Relaxed structures from a DFT study of a Si dangling bond (backed by three Si, a centre of the Pb family) near the interface of SiO2 on Si0.75Ge0.25(110) strained to Si

They can include metastable forms and reference structures, such as a clean host or a free molecule. Learned potentials proposed many of the starting structures, and made any amorphous part.

A reaction's end (Ge24H6O73Si128, charge +1, net moment 1 μB), relaxed in r2SCAN:
231
Lattice="10.8886 0 0 0 11.5491 0 -0.1192 0.8476 31.2664" pbc="T T T"
Si 1.459 4.052 0.52
Si 1.49 0.35 0.588
Si 7.922 2.157 0.598
Si 7.944 6.079 0.611
Si 3.057 5.772 0.699
Si 1.288 8.226 0.697
Si 2.791 9.972 0.711
Si 6.615 0.21 0.822
Si 2.911 2.207 0.759
Si 6.678 4.128 0.832
Si 6.704 8.047 0.838
Si 8.066 9.942 0.793
H 2.234 7.057 1.156
Si 9.48 2.207 2.435
Si 9.464 6.025 2.449
Si 0.006 0.314 2.497
Si 0.004 4.131 2.452
Ge 10.792 8.002 2.623
Si 9.475 9.985 2.646
Si 4.002 9.903 2.706
Si 5.368 0.241 2.779
Si 4.046 2.164 2.785
Ge 5.469 4.055 2.844
Si 4.136 5.99 2.759
Ge 5.417 7.995 2.8
Si 1.235 0.278 4.537
Si 8.187 2.182 4.479
Si 1.282 4.154 4.482
Si 8.204 6.045 4.503
Si 6.773 0.307 4.636
Ge 2.617 2.198 4.645
Si 2.665 6.039 4.578
Si 1.303 7.953 4.594
Ge 2.641 9.912 4.645
Ge 8.159 9.924 4.639
Si 6.892 4.112 4.698
Si 6.826 7.948 4.689
Si -0.026 0.24 6.518
Ge 9.481 2.161 6.493
Ge -0.017 4.149 6.496
Si 4.074 6.045 6.497
Si 9.503 6.087 6.471
Si -0.019 7.977 6.548
Si 5.448 0.268 6.574
Ge 4.068 2.215 6.601
Si 5.468 4.146 6.566
Si 5.429 7.971 6.58
Si 4.083 9.902 6.573
Si 9.519 9.89 6.59
Ge 8.127 6.063 8.43
Ge 1.35 0.266 8.482
Si 6.791 0.267 8.497
Si 2.698 2.224 8.541
Si 8.125 2.191 8.473
Si 1.333 4.11 8.486
Si 6.774 4.105 8.502
Ge 2.718 6.049 8.474
Si 1.34 7.996 8.48
Si 6.75 8.005 8.531
Si 2.74 9.874 8.512
Si 8.147 9.898 8.505
Si 9.489 2.189 10.399
Si -0.014 4.088 10.415
Si 4.079 6.085 10.433
Ge 9.542 6.064 10.409
Si 0.016 8.02 10.436
Si 9.513 9.901 10.422
Si -0.036 11.821 10.444
Si 4.014 2.203 10.472
Ge 5.419 4.125 10.469
Si 5.432 7.986 10.485
Si 4.04 9.863 10.478
Ge 5.407 11.816 10.453
Si 8.134 2.193 12.33
Si 2.679 2.189 12.401
Si 1.32 4.103 12.356
Si 6.784 4.095 12.422
Ge 2.677 6.065 12.356
Ge 8.135 6.055 12.396
Si 1.309 8.021 12.411
Si 6.746 7.993 12.442
Si 2.708 9.902 12.424
Ge 8.162 9.9 12.395
Si 1.344 11.807 12.365
Si 6.778 11.836 12.409
Si 4.057 2.174 14.311
Ge 9.521 2.219 14.262
Si 5.426 4.075 14.339
Si 0.009 4.153 14.303
Ge 4.101 6.068 14.336
Si 9.532 6.065 14.318
Si 5.419 11.828 14.33
Si -0.027 7.982 14.361
Si 5.426 8.035 14.399
Si 4.032 9.922 14.396
Si 9.488 9.868 14.382
Ge 0.016 11.784 14.355
Si 1.456 4.101 16.162
Ge 8.081 6.056 16.209
Si 2.776 2.17 16.269
Ge 8.201 2.196 16.282
Si 6.74 4.094 16.277
Si 2.727 6.037 16.268
Si 8.08 9.912 16.268
Si 6.756 11.83 16.262
Si 1.352 11.851 16.344
Ge 1.307 7.975 16.37
Si 6.696 8.021 16.391
Si 2.71 9.925 16.383
Si 0.191 4.198 18.084
Si 9.519 5.944 18.069
Si 4.109 2.182 18.223
Si 9.667 2.33 18.193
Si 5.437 4.112 18.247
Si 4.033 5.997 18.207
Si 9.411 9.973 18.18
Si 5.451 11.801 18.22
Si 10.667 7.979 18.261
Si -0.035 11.815 18.273
Si 5.292 7.949 18.365
Si 4.004 9.975 18.386
H 3.181 2.169 19.394
O 8.624 2.756 19.4
O 8.598 5.509 19.373
O 1.05 4.343 19.5
O 6.436 11.741 19.541
O 6.38 4.112 19.607
O 3.093 6.013 19.558
O 8.523 10.106 19.569
O 0.858 11.586 19.639
O 6.108 7.681 19.795
O 3.126 10.265 19.764
Si 7.959 4.132 19.949
Si 1.915 5.352 20.436
Si 0.279 7.932 20.543
Si 7.424 10.868 20.471
Si 1.778 10.651 20.592
O 1.008 6.554 21.026
O 1.076 9.262 21.028
H 9.841 7.967 21.188
Si 6.114 8.197 21.322
O 6.645 9.725 21.315
O 8.26 4.133 21.512
O 8.087 11.899 21.523
O 2.531 4.532 21.672
O 4.633 8.221 21.998
O 1.988 11.473 21.959
O 6.992 7.219 22.292
O 3.131 2.12 22.587
O 4.983 4.006 22.593
Si 3.386 3.71 22.738
Si 7.718 0.846 23.016
O 6.623 2.025 23.028
Si 8.744 4.609 22.955
O 9.201 6.172 23.02
Si 2.118 0.998 23.156
O 9.999 3.736 23.447
Si 8.111 7.285 23.477
O 0.743 1.707 23.641
Si 6.108 3.43 23.621
Si 4.461 8.347 23.603
O 8.433 8.878 23.648
O 9.063 1.289 23.766
O 7.046 11.183 23.817
O 7.402 4.379 23.857
O 3.212 9.282 23.98
Si 10.239 2.305 24.167
O 4.147 6.875 24.225
O 5.831 8.941 24.247
O 2.952 4.075 24.268
Si 7.248 9.717 24.413
O 2.718 11.797 24.467
H 0.42 9.238 24.564
O 0.799 10.073 24.842
O 7.827 6.871 25.043
Si 2.399 10.284 24.957
O 5.357 3.289 25.063
Si 3.905 3.816 25.56
Si 3.615 6.708 25.747
O 10.139 2.552 25.778
O 2.006 6.961 25.817
O 7.619 9.895 25.98
O 10.285 7.194 26.14
O 9.086 4.909 26.335
O 4.003 5.247 26.327
Si 8.809 6.501 26.276
O 3.258 2.698 26.518
O 2.867 10.057 26.5
O 4.352 7.856 26.608
H 6.782 12.246 26.572
Si 9.462 3.455 26.932
Si 0.817 7.039 26.902
Si 6.812 10.855 27.018
O 5.323 10.291 27.169
Si 4.072 9.306 27.267
O 8.117 2.825 27.596
O 8.114 7.047 27.631
O 1.356 1.311 27.771
Si 2.636 2.281 27.93
O 0.879 5.748 27.851
O 1.078 8.279 27.902
O 10.46 3.582 28.21
O 7.497 10.756 28.489
O 9.862 11.976 28.542
O 2.16 3.62 28.723
O 3.711 1.477 28.841
Si 0.783 4.463 28.793
O 3.852 8.957 28.845
O 9.743 9.368 28.765
O 7.309 4.962 28.925
Si 0.536 12.117 28.94
Si 7.439 3.363 28.963
Si 7.405 6.56 28.984
O 5.934 2.799 29.07
O 5.911 7.193 29.111
Si 0.431 9.168 29.054
O 1.143 10.62 29.131
Si 8.962 10.748 29.114
Si 4.753 8.057 29.837
Si 4.782 2.051 29.901
O 8.311 2.931 30.278
O 0.537 4.888 30.345
O 8.313 6.972 30.281
O 0.647 1.33 30.374
O 0.614 8.505 30.541
O 3.718 7.048 30.614
O 8.916 10.867 30.726
O 5.455 0.881 30.796
O 3.999 3.07 30.894
O 5.455 9.04 30.904
H 5.535 5.044 31.024

A reaction's end (Ge24H6O73Si128, charge +1, net moment 1 μB), relaxed in r2SCAN:
231
Lattice="10.8886 0 0 0 11.5491 0 -0.1192 0.8476 31.2664" pbc="T T T"
Si 1.453 4.138 0.529
Si 7.922 2.159 0.608
Si 7.964 6.087 0.607
Si 1.451 7.85 0.637
Si 1.288 11.533 0.631
Si 2.878 6.022 0.678
Si 2.763 9.769 0.71
Si 6.624 0.208 0.834
Si 3.104 2.498 0.807
Si 6.694 4.145 0.833
Si 6.688 8.035 0.821
Si 8.06 9.924 0.783
H 2.352 1.1 0.979
Si 9.465 2.202 2.442
Si 10.804 0.265 2.55
Si 0.001 4.112 2.46
Si 9.478 6.021 2.455
Ge 0.008 7.941 2.571
Si 9.481 9.879 2.631
Si 4.036 6.062 2.718
Si 3.993 9.913 2.695
Si 5.367 0.25 2.775
Si 4.144 2.236 2.844
Ge 5.472 4.184 2.841
Ge 5.41 8.006 2.796
Si 1.246 0.261 4.532
Si 8.162 2.19 4.475
Si 1.281 4.163 4.486
Si 8.22 6.055 4.51
Si 6.782 0.287 4.628
Ge 2.61 2.206 4.628
Si 2.669 6.046 4.604
Si 1.297 7.939 4.608
Ge 2.644 9.892 4.644
Ge 8.166 9.89 4.629
Si 6.89 4.143 4.7
Si 6.815 7.935 4.69
Si 10.86 0.246 6.509
Ge 9.471 2.167 6.486
Ge -0.019 4.15 6.498
Si 4.074 6.038 6.514
Si 9.508 6.094 6.479
Si 5.454 0.257 6.567
Ge 4.07 2.205 6.589
Si 5.467 4.143 6.569
Si -0.017 7.983 6.559
Si 5.427 7.964 6.585
Si 4.084 9.896 6.573
Si 9.518 9.891 6.588
Ge 8.125 6.06 8.432
Ge 1.347 0.265 8.477
Si 6.79 0.265 8.496
Si 2.7 2.219 8.535
Si 8.126 2.188 8.473
Si 1.334 4.105 8.486
Si 6.774 4.1 8.503
Ge 2.715 6.047 8.484
Si 1.342 7.996 8.487
Si 6.751 8.004 8.532
Si 2.739 9.874 8.511
Si 8.147 9.898 8.503
Si 9.489 2.186 10.4
Si -0.014 4.085 10.415
Si 4.079 6.083 10.438
Ge 9.543 6.061 10.409
Si 0.016 8.018 10.439
Si 9.513 9.899 10.421
Si -0.035 11.818 10.443
Si 4.014 2.201 10.469
Ge 5.419 4.123 10.47
Si 5.431 7.986 10.485
Si 4.039 9.863 10.477
Ge 5.408 11.815 10.453
Si 8.135 2.191 12.33
Si 2.68 2.187 12.399
Si 1.321 4.101 12.356
Si 6.785 4.093 12.423
Ge 2.678 6.064 12.36
Ge 8.135 6.052 12.395
Si 1.31 8.019 12.414
Si 6.746 7.992 12.442
Si 2.708 9.899 12.424
Ge 8.163 9.898 12.394
Si 1.345 11.805 12.364
Si 6.778 11.834 12.409
Si 4.057 2.171 14.31
Ge 9.521 2.217 14.262
Si 5.426 4.072 14.34
Si 0.01 4.151 14.303
Ge 4.102 6.066 14.339
Si 9.532 6.063 14.317
Si 5.419 11.825 14.329
Si -0.027 7.98 14.362
Si 5.427 8.033 14.4
Si 4.033 9.92 14.395
Si 9.488 9.866 14.382
Ge 0.017 11.782 14.355
Si 1.457 4.099 16.161
Ge 8.08 6.053 16.207
Si 2.777 2.167 16.268
Ge 8.202 2.194 16.282
Si 6.741 4.091 16.278
Si 2.728 6.035 16.271
Si 8.081 9.91 16.267
Si 1.352 11.848 16.345
Si 6.757 11.828 16.261
Ge 1.308 7.973 16.372
Si 6.697 8.019 16.392
Si 2.711 9.923 16.383
Si 0.19 4.196 18.081
Si 9.519 5.942 18.066
Si 4.11 2.18 18.222
Si 9.667 2.327 18.194
Si 5.439 4.109 18.248
Si 4.034 5.993 18.21
Si 9.412 9.97 18.18
Si 5.453 11.799 18.219
Si 10.667 7.976 18.262
Si -0.034 11.812 18.275
Si 5.292 7.947 18.368
Si 4.006 9.973 18.384
H 3.182 2.166 19.393
O 8.626 2.755 19.401
O 8.596 5.508 19.368
O 1.049 4.341 19.497
O 6.44 11.743 19.539
O 6.382 4.108 19.608
O 3.096 6.006 19.563
O 8.522 10.101 19.567
O 0.859 11.583 19.64
O 6.104 7.682 19.8
O 3.128 10.264 19.763
Si 7.961 4.132 19.948
Si 1.914 5.346 20.437
Si 0.281 7.928 20.545
Si 7.426 10.867 20.469
Si 1.78 10.647 20.592
O 1.01 6.549 21.026
O 1.08 9.257 21.026
H 9.845 7.964 21.193
Si 6.107 8.202 21.325
O 6.644 9.729 21.315
O 8.268 4.138 21.51
O 8.095 11.896 21.519
O 2.524 4.519 21.671
O 4.625 8.231 21.997
O 1.993 11.467 21.959
O 6.983 7.226 22.3
O 3.138 2.111 22.591
O 4.981 4.006 22.588
Si 3.386 3.703 22.736
Si 7.721 0.848 23.009
O 6.626 2.027 23.011
Si 8.744 4.614 22.956
O 9.193 6.178 23.025
Si 2.12 0.991 23.157
O 10 3.742 23.45
Si 8.099 7.288 23.487
O 0.744 1.707 23.629
Si 6.109 3.428 23.612
Si 4.446 8.351 23.602
O 8.418 8.88 23.674
O 9.062 1.294 23.765
O 7.043 11.188 23.81
O 7.4 4.378 23.852
O 3.19 9.275 23.981
Si 10.244 2.306 24.162
O 4.14 6.873 24.217
O 5.811 8.955 24.25
O 2.952 4.069 24.266
Si 7.229 9.727 24.422
O 2.709 11.79 24.473
H 0.383 9.241 24.665
O 0.786 10.091 24.853
O 7.811 6.86 25.048
Si 2.388 10.279 24.967
O 5.359 3.281 25.055
Si 3.911 3.814 25.554
Si 3.618 6.705 25.743
O 10.157 2.546 25.775
O 2.01 6.96 25.828
O 7.577 9.923 25.993
O 10.286 7.17 26.107
O 9.083 4.894 26.326
O 4.01 5.244 26.319
Si 8.808 6.487 26.268
O 3.267 2.7 26.521
O 2.868 10.041 26.506
H 6.656 12.261 26.514
O 4.365 7.851 26.595
Si 9.479 3.449 26.929
Si 0.807 7.048 26.897
Si 6.758 10.891 27.017
O 5.303 10.271 27.249
Si 4.056 9.278 27.29
O 8.144 2.81 27.603
O 8.138 7.038 27.63
O 1.369 1.333 27.798
Si 2.65 2.304 27.939
O 0.878 5.78 27.878
O 1.019 8.318 27.864
O 10.481 3.592 28.202
O 7.479 10.892 28.473
O 9.868 12.042 28.561
O 2.177 3.646 28.723
O 9.688 9.434 28.707
O 3.723 1.493 28.848
Si 0.793 4.48 28.799
O 7.338 4.955 28.924
O 3.811 8.88 28.852
Si 0.544 12.123 28.944
Si 7.468 3.358 28.966
Si 7.419 6.556 28.981
Si 0.365 9.181 29.037
O 5.963 2.789 29.062
O 5.924 7.179 29.094
O 1.117 10.619 29.124
Si 8.94 10.817 29.097
Si 4.739 7.994 29.842
Si 4.812 2.05 29.891
O 8.325 2.93 30.292
O 8.327 6.977 30.276
O 0.678 1.304 30.414
O 0.536 4.872 30.356
O 0.489 8.5 30.5
O 3.774 6.951 30.639
O 8.899 10.907 30.712
O 5.452 0.891 30.811
O 4.026 3.1 30.864
O 5.441 9.014 30.885
H 5.568 5.048 31.012

A reaction's end (Ge24H6O73Si128, charge +1, net moment 1 μB), relaxed in r2SCAN:
231
Lattice="10.8886 0 0 0 11.5491 0 -0.1192 0.8476 31.2664" pbc="T T T"
Si 1.465 0.372 0.548
Si 1.494 4.113 0.518
Si 7.918 2.151 0.593
Si 2.861 6.05 0.633
Si 8.017 6.022 0.575
Si 1.466 7.915 0.631
Si 2.9 2.231 0.729
Si 2.658 9.932 0.656
Si 6.603 0.202 0.819
Si 6.671 4.125 0.815
Si 6.79 7.993 0.78
Si 8.079 9.945 0.788
Si 9.479 2.2 2.43
Si 0.02 4.112 2.442
Si 0.008 0.311 2.479
Si 9.503 6.017 2.451
H 4.839 9.046 2.489
Ge 0.016 7.953 2.559
Si 9.548 9.929 2.599
Si 3.978 5.995 2.698
Si 3.784 10.19 2.658
Si 5.364 0.332 2.775
Si 4.017 2.219 2.766
Ge 5.418 4.118 2.803
Ge 5.66 7.639 2.815
Si 1.232 0.279 4.53
Si 8.166 2.191 4.457
Si 1.275 4.154 4.486
Si 8.239 6.014 4.506
Si 6.779 0.294 4.627
Ge 2.615 2.202 4.647
Si 2.662 6.041 4.619
Si 1.29 7.934 4.602
Ge 8.201 9.922 4.588
Si 6.856 4.124 4.665
Ge 2.63 9.891 4.688
Si 6.896 7.936 4.771
Si 10.854 0.247 6.508
Ge 9.464 2.169 6.478
Ge -0.01 4.14 6.504
Si 4.08 6.032 6.516
Si 9.516 6.077 6.486
Si 5.462 0.264 6.572
Ge 4.074 2.208 6.595
Si 5.474 4.139 6.564
Si -0.023 7.981 6.553
Si 5.428 7.961 6.605
Si 4.098 9.901 6.587
Si 9.514 9.893 6.581
Ge 8.128 6.058 8.435
Ge 1.346 0.266 8.474
Si 6.794 0.266 8.501
Si 2.706 2.216 8.54
Si 8.129 2.188 8.473
Si 1.34 4.1 8.491
Si 6.777 4.1 8.502
Ge 2.716 6.047 8.484
Si 1.339 7.994 8.483
Si 6.756 8.003 8.547
Si 2.738 9.872 8.515
Si 8.148 9.898 8.502
Si 9.492 2.185 10.399
Si -0.01 4.083 10.419
Si 4.078 6.082 10.44
Ge 9.546 6.059 10.412
Si 0.018 8.017 10.439
Si 9.515 9.898 10.42
Si -0.033 11.818 10.443
Si 4.016 2.199 10.474
Ge 5.418 4.122 10.468
Si 5.43 7.984 10.494
Si 4.039 9.862 10.481
Ge 5.409 11.813 10.456
Si 8.136 2.19 12.329
Si 2.681 2.186 12.403
Si 1.322 4.1 12.361
Si 6.785 4.092 12.422
Ge 2.679 6.062 12.363
Ge 8.136 6.051 12.397
Si 1.31 8.018 12.415
Si 6.747 7.991 12.447
Si 2.708 9.899 12.428
Ge 8.165 9.897 12.394
Si 1.345 11.804 12.367
Si 6.78 11.832 12.411
Si 4.058 2.171 14.313
Ge 9.521 2.216 14.262
Si 5.427 4.071 14.341
Si 0.01 4.15 14.306
Ge 4.102 6.065 14.342
Si 9.532 6.062 14.319
Si 5.42 11.825 14.331
Si -0.026 7.979 14.364
Si 5.428 8.033 14.405
Si 4.033 9.919 14.398
Si 9.489 9.865 14.383
Ge 0.016 11.781 14.356
Si 1.456 4.098 16.164
Ge 8.081 6.053 16.21
Si 2.776 2.167 16.27
Ge 8.203 2.193 16.282
Si 6.742 4.091 16.279
Si 2.726 6.034 16.273
Si 8.082 9.909 16.269
Si 1.351 11.848 16.346
Si 6.758 11.828 16.261
Ge 1.306 7.973 16.374
Si 6.697 8.019 16.396
Si 2.709 9.923 16.384
Si 0.191 4.195 18.085
Si 9.52 5.942 18.07
Si 4.11 2.18 18.223
Si 9.668 2.326 18.194
Si 5.438 4.109 18.249
Si 4.033 5.992 18.213
Si 9.411 9.97 18.183
Si 5.452 11.8 18.217
Si 10.668 7.976 18.266
Si -0.034 11.812 18.278
Si 5.289 7.947 18.369
Si 4.005 9.975 18.386
H 3.182 2.166 19.394
O 8.621 2.754 19.396
O 8.595 5.507 19.369
O 1.049 4.34 19.501
O 6.439 11.743 19.536
O 6.38 4.109 19.609
O 3.098 6.002 19.567
O 8.52 10.102 19.569
O 0.861 11.584 19.642
O 6.099 7.681 19.8
O 3.132 10.269 19.764
Si 7.959 4.13 19.949
Si 1.914 5.345 20.442
Si 0.285 7.93 20.548
Si 7.423 10.869 20.47
Si 1.784 10.651 20.596
O 1.011 6.55 21.028
O 1.086 9.258 21.025
H 9.847 7.97 21.194
Si 6.106 8.201 21.327
O 6.636 9.73 21.311
O 8.27 4.131 21.509
O 8.088 11.903 21.517
O 2.521 4.518 21.678
O 4.627 8.221 22.006
O 1.996 11.471 21.961
O 6.991 7.225 22.29
O 3.135 2.113 22.606
O 4.977 4.008 22.592
Si 3.382 3.705 22.748
Si 7.715 0.85 23.01
O 6.621 2.03 23.021
Si 8.745 4.612 22.954
O 9.199 6.176 23.014
Si 2.116 0.991 23.165
O 9.997 3.738 23.451
Si 8.11 7.289 23.475
O 0.737 1.704 23.632
Si 6.106 3.434 23.618
Si 4.454 8.349 23.612
O 8.428 8.882 23.655
O 9.057 1.291 23.766
O 7.399 4.385 23.849
O 7.037 11.183 23.799
O 3.207 9.283 23.992
Si 10.238 2.303 24.166
O 4.145 6.878 24.239
O 5.828 8.943 24.248
O 2.952 4.078 24.277
Si 7.24 9.724 24.411
O 2.699 11.787 24.482
H 0.38 9.217 24.719
O 0.783 10.08 24.831
O 7.824 6.866 25.037
Si 2.382 10.274 24.973
O 5.36 3.294 25.062
Si 3.91 3.82 25.566
O 10.147 2.544 25.778
Si 3.62 6.714 25.765
O 2.015 6.979 25.846
O 7.598 9.925 25.979
O 10.294 7.179 26.108
O 9.087 4.897 26.313
O 4.006 5.249 26.336
Si 8.818 6.489 26.257
H 6.709 0.729 26.491
O 3.271 2.701 26.527
O 2.842 10.027 26.516
O 4.367 7.854 26.628
Si 9.467 3.451 26.928
Si 0.808 7.052 26.913
Si 6.767 10.904 26.984
O 5.291 10.314 27.156
Si 4.065 9.302 27.285
O 8.121 2.816 27.586
O 8.142 7.034 27.619
O 1.346 1.328 27.754
Si 2.629 2.291 27.932
O 0.875 5.769 27.871
O 1.01 8.314 27.894
O 10.457 3.599 28.208
O 7.446 10.868 28.459
O 9.832 12.037 28.51
O 2.156 3.631 28.722
O 9.666 9.432 28.715
Si 0.778 4.476 28.806
O 3.689 1.472 28.851
Si 7.425 3.354 28.943
O 7.261 4.949 28.874
O 3.873 8.955 28.867
Si 0.505 12.15 28.917
Si 7.429 6.54 28.965
Si 0.346 9.203 29.044
O 5.931 2.762 29.05
O 5.972 7.239 29.127
O 1.086 10.646 29.117
Si 8.913 10.822 29.075
Si 4.777 2.035 29.897
Si 4.765 8.034 29.858
O 0.609 1.378 30.345
O 8.295 2.95 30.27
O 8.387 6.877 30.25
O 0.533 4.891 30.357
O 0.475 8.543 30.518
O 3.78 6.984 30.614
O 8.861 10.939 30.688
O 5.451 0.864 30.793
O 4.018 3.064 30.896
H 5.566 5.042 30.978
O 5.444 9.018 30.959

A reaction's end (Ge24H6O73Si128, charge +1, net moment 1 μB), relaxed in r2SCAN:
231
Lattice="10.8886 0 0 0 11.5491 0 -0.1192 0.8476 31.2664" pbc="T T T"
Si 1.509 4.1 0.532
Si 1.494 0.327 0.603
Si 7.935 2.161 0.62
Si 7.969 6.081 0.622
Si 1.465 7.904 0.641
Si 2.866 6.039 0.667
Si 2.728 9.884 0.691
Si 6.631 0.218 0.843
Si 2.903 2.206 0.76
Si 6.685 4.138 0.825
Si 6.712 8.041 0.832
Si 8.078 9.939 0.793
Si 9.496 2.206 2.444
Si 0.022 4.121 2.444
Si 0.009 0.304 2.495
Si 9.497 6.029 2.456
Ge 0.019 7.952 2.562
Si 9.541 9.929 2.611
Si 4.029 6.053 2.704
Si 3.986 9.91 2.683
Si 5.349 0.248 2.775
Si 4.044 2.187 2.779
Ge 5.408 4.122 2.8
Ge 5.399 7.996 2.787
Si 1.237 0.275 4.531
Si 8.163 2.192 4.452
Si 1.283 4.165 4.478
Si 8.204 6.043 4.483
Si 6.783 0.293 4.61
Ge 2.616 2.198 4.639
Si 2.671 6.046 4.595
Si 1.297 7.948 4.602
Ge 2.649 9.899 4.629
Ge 8.189 9.903 4.593
Si 6.856 4.134 4.653
Si 6.823 7.951 4.666
Si 10.854 0.241 6.502
Ge 9.464 2.175 6.47
Ge -0.017 4.146 6.486
Si 5.471 4.143 6.55
Si 4.077 6.047 6.5
Si 9.495 6.093 6.458
Si -0.023 7.977 6.545
Si 5.46 0.255 6.555
Ge 4.073 2.212 6.586
Si 5.436 7.969 6.567
Si 4.078 9.903 6.559
Si 9.509 9.893 6.575
Ge 8.128 6.058 8.419
Ge 1.339 0.274 8.469
Si 6.787 0.27 8.487
Si 2.704 2.217 8.53
Si 8.13 2.186 8.463
Si 1.33 4.112 8.476
Si 6.772 4.106 8.489
Ge 2.719 6.047 8.471
Si 1.333 8.001 8.478
Si 6.747 8.01 8.523
Si 2.738 9.872 8.499
Si 8.149 9.895 8.496
Si 9.486 2.191 10.393
Si -0.01 4.083 10.409
Si 4.073 6.089 10.431
Ge 9.539 6.066 10.401
Si 0.018 8.016 10.436
Si 9.509 9.904 10.418
Si -0.033 11.817 10.441
Ge 5.409 11.811 10.446
Si 4.009 2.206 10.468
Ge 5.42 4.12 10.459
Si 5.432 7.984 10.479
Si 4.03 9.869 10.471
Si 8.135 2.191 12.325
Si 2.681 2.185 12.401
Si 1.317 4.105 12.354
Si 6.779 4.099 12.419
Ge 2.68 6.061 12.357
Ge 8.136 6.051 12.389
Si 1.306 8.022 12.414
Si 6.741 7.997 12.44
Si 2.708 9.898 12.425
Ge 8.162 9.898 12.392
Si 1.341 11.81 12.365
Si 6.772 11.84 12.407
Si 4.053 2.175 14.314
Ge 9.516 2.221 14.261
Si 5.426 4.071 14.341
Si 0.009 4.151 14.303
Ge 4.098 6.069 14.341
Si 9.526 6.067 14.317
Si 5.419 11.824 14.332
Si -0.026 7.979 14.363
Si 5.428 8.031 14.402
Si 4.029 9.922 14.398
Si 9.484 9.869 14.384
Ge 0.017 11.781 14.358
Si 1.453 4.101 16.163
Ge 8.079 6.053 16.208
Si 2.777 2.168 16.274
Ge 8.202 2.193 16.282
Si 6.736 4.094 16.28
Si 2.726 6.035 16.273
Si 8.08 9.908 16.271
Si 6.755 11.83 16.263
Si 1.351 11.851 16.347
Ge 1.303 7.976 16.376
Si 6.692 8.021 16.398
Si 2.711 9.923 16.387
Si 0.189 4.196 18.086
Si 9.517 5.943 18.069
Si 4.109 2.18 18.228
Si 9.665 2.328 18.196
Si 4.03 5.994 18.217
Si 9.41 9.97 18.184
Si 5.454 11.799 18.223
Si 5.437 4.11 18.254
Si 10.666 7.975 18.267
Si -0.035 11.812 18.278
Si 5.29 7.946 18.377
Si 4.004 9.975 18.392
H 3.18 2.162 19.398
O 8.617 2.756 19.394
O 8.592 5.508 19.366
O 1.048 4.341 19.499
O 6.445 11.743 19.536
O 6.38 4.112 19.612
O 3.09 6.005 19.565
O 8.522 10.102 19.569
O 0.859 11.584 19.639
O 6.106 7.678 19.802
O 3.128 10.271 19.765
Si 7.96 4.133 19.955
Si 1.911 5.344 20.446
Si 7.427 10.868 20.475
Si 0.278 7.928 20.553
Si 1.779 10.652 20.599
O 1.004 6.548 21.027
O 1.082 9.257 21.019
H 9.838 7.969 21.191
Si 6.11 8.197 21.333
O 6.639 9.727 21.308
O 8.28 4.135 21.51
O 8.095 11.901 21.518
O 2.522 4.517 21.676
O 4.626 8.22 21.997
O 1.986 11.473 21.961
O 6.994 7.222 22.297
O 3.129 2.11 22.595
O 4.976 4.001 22.586
Si 3.382 3.7 22.747
Si 7.719 0.847 23.014
O 6.629 2.031 23.011
Si 8.746 4.613 22.962
O 9.199 6.176 23.021
Si 2.113 0.991 23.168
O 9.994 3.734 23.458
Si 8.108 7.287 23.491
O 0.737 1.705 23.638
Si 6.105 3.429 23.614
Si 4.447 8.344 23.606
O 8.422 8.88 23.664
O 9.059 1.287 23.771
O 7.393 4.386 23.845
O 7.033 11.181 23.794
O 3.201 9.282 23.978
Si 10.237 2.301 24.178
O 4.132 6.869 24.217
O 5.821 8.941 24.239
O 2.952 4.069 24.274
Si 7.231 9.725 24.416
O 2.706 11.784 24.476
H 0.36 9.235 24.825
O 0.786 10.095 24.824
Si 2.386 10.272 24.971
O 5.357 3.281 25.054
O 7.829 6.861 25.051
Si 3.91 3.811 25.566
O 10.146 2.542 25.787
Si 3.624 6.706 25.751
O 2.02 6.969 25.849
O 7.584 9.928 25.981
O 10.301 7.17 26.113
O 9.088 4.893 26.332
O 4.016 5.244 26.323
Si 8.823 6.488 26.278
H 6.677 0.722 26.492
O 3.27 2.695 26.525
O 2.856 10.018 26.508
O 4.386 7.855 26.584
Si 9.475 3.447 26.947
Si 0.816 7.042 26.921
Si 6.763 10.903 27
O 5.298 10.296 27.201
Si 4.07 9.281 27.282
O 8.134 2.809 27.611
O 8.154 7.048 27.636
O 1.378 1.314 27.787
Si 2.653 2.288 27.945
O 0.884 5.763 27.881
O 1.015 8.31 27.892
O 10.478 3.589 28.215
O 7.474 10.89 28.456
O 9.866 12.039 28.542
O 2.178 3.632 28.726
O 9.682 9.436 28.712
O 3.739 1.489 28.849
Si 0.796 4.468 28.817
O 3.848 8.887 28.845
O 7.386 4.96 28.93
Si 7.46 3.361 28.976
Si 7.435 6.56 28.986
Si 0.54 12.132 28.952
O 5.938 2.843 29.07
O 5.929 7.157 29.08
Si 0.358 9.19 29.054
O 1.112 10.624 29.135
Si 8.934 10.824 29.088
Si 4.767 7.995 29.839
Si 4.808 2.069 29.909
O 8.313 2.914 30.299
O 8.324 6.992 30.289
O 0.659 1.342 30.385
O 0.55 4.876 30.368
O 0.477 8.517 30.522
O 3.791 6.981 30.65
O 8.873 10.92 30.699
O 5.52 0.907 30.782
H 3.564 10.754 30.827
O 4.014 3.059 30.917
O 5.508 9.007 30.862
H 5.585 5.032 30.981
